Relaxed surfaces of Y3Si6N11 (P4bm)

Miller indices refer to the conventional cell with roughly a = 9.9 Å, c = 4.9 Å. A slab's termination, or an adsorbate's site, needn't be the most stable one. Unless it was free, the lattice is the bulk crystal's, which may come from another functional.

A (100) slab (44 N, 24 Si and 12 Y atoms), relaxed in r2SCAN+rVV10:
80
Lattice="4.8365 0 0 0 9.8773 0 0 0 34.5243" pbc="T T F"
N 0.871 5.943 7.65
Si 2.425 5.674 8.055
N 3.294 1.343 8.28
Y 0.361 7.891 8.288
N 3.061 4.226 8.407
Si 4.797 1.288 8.897
N 3.228 6.985 8.858
Si 2.603 2.698 9.061
N 0.899 2.611 9.263
Y 0.025 4.758 9.71
N 0.497 9.837 9.768
Si 2.729 7.037 10.538
N 1.001 7.193 10.549
N 3.254 2.936 10.682
Si 0.352 8.737 11.025
N 3.514 8.367 11.349
N 3.317 5.675 11.416
Y 0.175 1.821 11.712
Si 2.727 4.104 11.831
N 1.009 4.194 12.049
N 1.013 9.118 12.563
Si 2.731 9.088 12.744
Y 0.044 6.682 12.889
N 3.332 0.769 13.07
N 3.527 3.48 13.274
Si 0.38 3.796 13.614
Si 2.748 2.095 14.017
N 1.027 2.241 14.025
N 3.311 8.024 13.972
Y 0.046 0.013 14.803
N 0.543 4.991 14.767
N 3.33 1.865 15.599
N 1.022 7.718 15.6
Si 2.738 7.829 15.566
Si 0.379 6.154 15.957
N 3.527 6.454 16.29
N 3.342 9.132 16.529
Y 0.125 3.18 16.605
Si 2.741 0.821 16.843
N 1.024 0.794 17.01
N 1.024 5.733 17.514
Si 2.741 5.759 17.681
Y 0.125 8.119 17.919
N 3.342 4.194 17.995
N 3.527 1.516 18.235
Si 0.379 1.215 18.567
N 1.022 2.78 18.924
N 3.33 6.804 18.926
Si 2.738 2.89 18.958
Y 0.046 4.952 19.722
N 0.543 0.052 19.757
Si 2.748 7.033 20.507
N 1.027 7.18 20.499
N 3.311 3.085 20.552
Si 0.38 8.734 20.911
N 3.527 8.418 21.251
N 3.332 5.708 21.455
Y 0.044 1.743 21.635
Si 2.731 4.149 21.781
N 1.013 4.18 21.962
N 1.009 9.132 22.476
Si 2.727 9.043 22.693
Y 0.175 6.759 22.812
N 3.317 0.737 23.108
N 3.514 3.429 23.175
Si 0.352 3.798 23.499
N 3.254 7.874 23.842
Si 2.729 2.099 23.986
N 1.001 2.254 23.975
N 0.497 4.899 24.756
Y 0.025 9.697 24.815
N 0.899 7.55 25.261
Si 2.603 7.637 25.463
Si 4.797 6.227 25.627
N 3.228 2.046 25.667
N 3.061 9.165 26.117
Y 0.361 2.952 26.236
N 3.294 6.281 26.244
Si 2.425 0.736 26.47
N 0.871 1.004 26.874

A (100) slab (66 N, 36 Si and 18 Y atoms), relaxed in r2SCAN+rVV10 with the first 50 atoms held:
120
Lattice="4.8365 0 0 0 9.8773 0 0 0 44.4016" pbc="T T F"
N 3.481 6.43 16.284
Y 0.074 3.138 16.593
N 3.286 9.087 16.585
Si 2.695 0.783 16.854
N 0.976 0.778 16.997
N 0.976 5.717 17.527
Si 2.695 5.722 17.67
N 3.286 4.148 17.94
Y 0.074 8.077 17.931
N 3.481 1.491 18.24
Si 0.335 1.176 18.556
Si 2.695 2.878 18.949
N 3.286 6.73 18.941
N 0.976 2.734 18.953
N 0.508 0 19.731
Y 4.836 4.939 19.731
N 3.286 3.147 20.522
Si 2.695 7 20.514
N 0.976 7.143 20.51
Si 0.335 8.702 20.907
N 3.481 8.386 21.223
Y 0.074 1.8 21.532
N 3.286 5.729 21.523
Si 2.695 4.156 21.793
N 0.976 4.16 21.936
N 0.976 9.099 22.466
Si 2.695 9.094 22.609
N 3.286 0.79 22.878
Y 0.074 6.739 22.87
N 3.481 3.447 23.179
Si 0.335 3.763 23.494
Si 2.695 2.061 23.887
N 0.976 2.204 23.892
N 3.286 8.086 23.88
Y 4.836 0 24.67
N 0.508 4.939 24.67
N 0.976 7.673 25.448
N 3.286 1.792 25.46
Si 2.695 7.816 25.453
Si 0.335 6.114 25.846
N 3.481 6.43 26.161
Y 0.074 3.138 26.47
N 3.286 9.087 26.462
Si 2.695 0.783 26.731
N 0.976 0.778 26.874
N 0.976 5.717 27.405
Si 2.695 5.722 27.548
N 3.286 4.148 27.817
Y 0.074 8.077 27.808
N 3.481 1.491 28.118
N 0.828 5.921 7.659
Si 2.382 5.651 8.063
N 3.254 1.32 8.289
Y 0.317 7.867 8.298
N 3.021 4.204 8.412
Si 4.757 1.265 8.905
N 3.185 6.961 8.87
Si 2.563 2.677 9.069
N 0.86 2.589 9.271
Y 4.819 4.736 9.72
N 0.454 9.814 9.779
Si 2.685 7.012 10.55
N 0.957 7.169 10.56
N 3.217 2.918 10.688
Si 0.308 8.713 11.035
N 3.274 5.654 11.432
N 3.47 8.341 11.361
Y 0.136 1.797 11.716
Si 2.686 4.081 11.841
N 0.967 4.168 12.054
N 0.968 9.094 12.572
Si 2.686 9.07 12.749
Y 4.833 6.664 12.905
N 3.289 0.752 13.055
N 3.484 3.456 13.285
Si 0.339 3.771 13.618
Si 2.705 2.064 14.018
N 0.984 2.216 14.032
N 3.268 8.024 13.992
N 0.503 4.963 14.774
Y 4.833 9.862 14.809
N 3.292 1.804 15.593
N 0.974 7.691 15.602
Si 2.69 7.809 15.582
Si 0.334 6.126 15.964
Si 0.334 1.187 28.438
N 0.974 2.753 28.8
Si 2.69 2.87 28.82
N 3.292 6.743 28.809
N 0.503 0.025 29.627
Y 4.833 4.923 29.593
N 3.268 3.086 30.41
Si 2.705 7.003 30.384
N 0.984 7.154 30.369
Si 0.339 8.71 30.783
N 3.484 8.395 31.116
N 3.289 5.691 31.346
Y 4.833 1.725 31.497
Si 2.686 4.132 31.653
N 0.968 4.155 31.829
N 0.967 9.106 32.347
Si 2.686 9.019 32.561
Y 0.136 6.736 32.685
N 3.274 0.715 32.97
N 3.47 3.402 33.04
Si 0.308 3.774 33.367
N 3.217 7.857 33.713
N 0.957 2.23 33.842
Si 2.685 2.074 33.852
N 0.454 4.876 34.623
Y 4.819 9.674 34.682
N 0.86 7.527 35.131
Si 2.563 7.616 35.333
N 3.185 2.022 35.532
Si 4.757 6.204 35.496
N 3.021 9.142 35.989
Y 0.317 2.929 36.104
N 3.254 6.259 36.113
Si 2.382 0.713 36.339
N 0.828 0.982 36.742
